Relaxed structures from a DFT study of a kink in the B step (close-packed, with a triangular microfacet) on the (111) surface of Rh (Fm-3m); unreconstructed, from the vicinal (13 15 7) surface with kinks 9.3 Å apart and terraces 7.7 Å wide

They can include metastable forms, forms that only their symmetry keeps from distorting, and reference structures, such as a clean host or a free molecule. Many lattices were held, and may come from another functional.

A slab (67 Rh atoms), relaxed in PBEsol:
67
Lattice="9.6219 0 0 1.8504 7.7891 0 0 0 23.8" pbc="T T F"
Rh 4.423 3.133 6.129
Rh 1.872 3.737 6.3
Rh 8.912 4.342 6.464
Rh 6.28 4.907 6.614
Rh 3.697 5.533 6.773
Rh 10.726 6.141 6.947
Rh 8.123 6.733 7.117
Rh 5.541 7.342 7.278
Rh 1.101 0.164 7.457
Rh 8.143 0.784 7.636
Rh 5.56 1.407 7.756
Rh 2.957 2.005 7.934
Rh 9.978 2.631 8.112
Rh 7.405 3.244 8.279
Rh 4.821 3.879 8.522
Rh 2.219 4.499 8.707
Rh 9.253 5.119 8.879
Rh 6.668 5.739 9.061
Rh 4.08 6.366 9.238
Rh 11.106 6.981 9.415
Rh 8.51 7.597 9.576
Rh 4.075 0.427 9.751
Rh 1.487 1.043 9.913
Rh 8.514 1.653 10.1
Rh 5.93 2.26 10.273
Rh 3.338 2.879 10.476
Rh 10.366 3.492 10.654
Rh 7.777 4.107 10.827
Rh 5.19 4.726 11.004
Rh 2.599 5.348 11.176
Rh 9.636 5.953 11.359
Rh 7.044 6.565 11.536
Rh 4.449 7.179 11.722
Rh 0 0 11.9
Rh 7.023 0.611 12.078
Rh 4.429 1.224 12.264
Rh 1.837 1.836 12.441
Rh 8.873 2.441 12.624
Rh 6.282 3.064 12.796
Rh 3.695 3.682 12.973
Rh 1.106 4.297 13.146
Rh 8.134 4.91 13.324
Rh 5.543 5.529 13.527
Rh 2.958 6.136 13.7
Rh 9.985 6.746 13.887
Rh 7.397 7.363 14.049
Rh 2.962 0.192 14.224
Rh 0.366 0.808 14.385
Rh 7.392 1.423 14.562
Rh 4.805 2.05 14.739
Rh 2.219 2.67 14.921
Rh 9.253 3.29 15.093
Rh 6.651 3.91 15.278
Rh 4.068 4.546 15.521
Rh 1.494 5.158 15.688
Rh 8.515 5.784 15.866
Rh 5.913 6.382 16.044
Rh 3.329 7.005 16.164
Rh 10.371 7.625 16.343
Rh 5.931 0.447 16.522
Rh 3.349 1.056 16.683
Rh 0.747 1.649 16.853
Rh 7.775 2.256 17.027
Rh 5.192 2.882 17.186
Rh 2.561 3.447 17.336
Rh 9.6 4.052 17.5
Rh 7.049 4.657 17.671

A slab (51 Rh atoms), relaxed in PBEsol:
51
Lattice="9.6219 0 0 1.8504 7.7891 0 0 0 21" pbc="T T F"
Rh 1.092 0.26 6.168
Rh 8.166 0.87 6.341
Rh 5.583 1.479 6.5
Rh 2.954 2.043 6.641
Rh 9.99 2.672 6.802
Rh 7.395 3.285 6.98
Rh 4.8 3.875 7.137
Rh 2.211 4.482 7.3
Rh 9.247 5.09 7.48
Rh 6.668 5.72 7.681
Rh 4.08 6.341 7.803
Rh 11.095 6.924 7.967
Rh 8.501 7.557 8.15
Rh 4.076 0.389 8.315
Rh 1.49 1.02 8.551
Rh 8.51 1.638 8.739
Rh 5.922 2.259 8.909
Rh 3.335 2.881 9.079
Rh 10.362 3.5 9.269
Rh 7.769 4.114 9.456
Rh 5.168 4.728 9.619
Rh 2.585 5.341 9.801
Rh 9.62 5.956 9.972
Rh 7.031 6.57 10.145
Rh 4.442 7.178 10.314
Rh 0 0 10.5
Rh 7.03 0.611 10.686
Rh 4.441 1.219 10.855
Rh 1.853 1.833 11.028
Rh 8.887 2.449 11.199
Rh 6.304 3.061 11.381
Rh 3.703 3.675 11.544
Rh 1.111 4.289 11.731
Rh 8.137 4.908 11.921
Rh 5.55 5.53 12.091
Rh 2.962 6.151 12.261
Rh 9.982 6.77 12.449
Rh 7.396 7.4 12.685
Rh 2.971 0.232 12.85
Rh 0.377 0.865 13.033
Rh 7.392 1.448 13.197
Rh 4.804 2.069 13.319
Rh 2.225 2.699 13.52
Rh 9.261 3.307 13.7
Rh 6.672 3.914 13.863
Rh 4.077 4.504 14.02
Rh 1.482 5.117 14.198
Rh 8.518 5.746 14.359
Rh 5.889 6.31 14.5
Rh 3.306 6.919 14.659
Rh 10.38 7.529 14.832
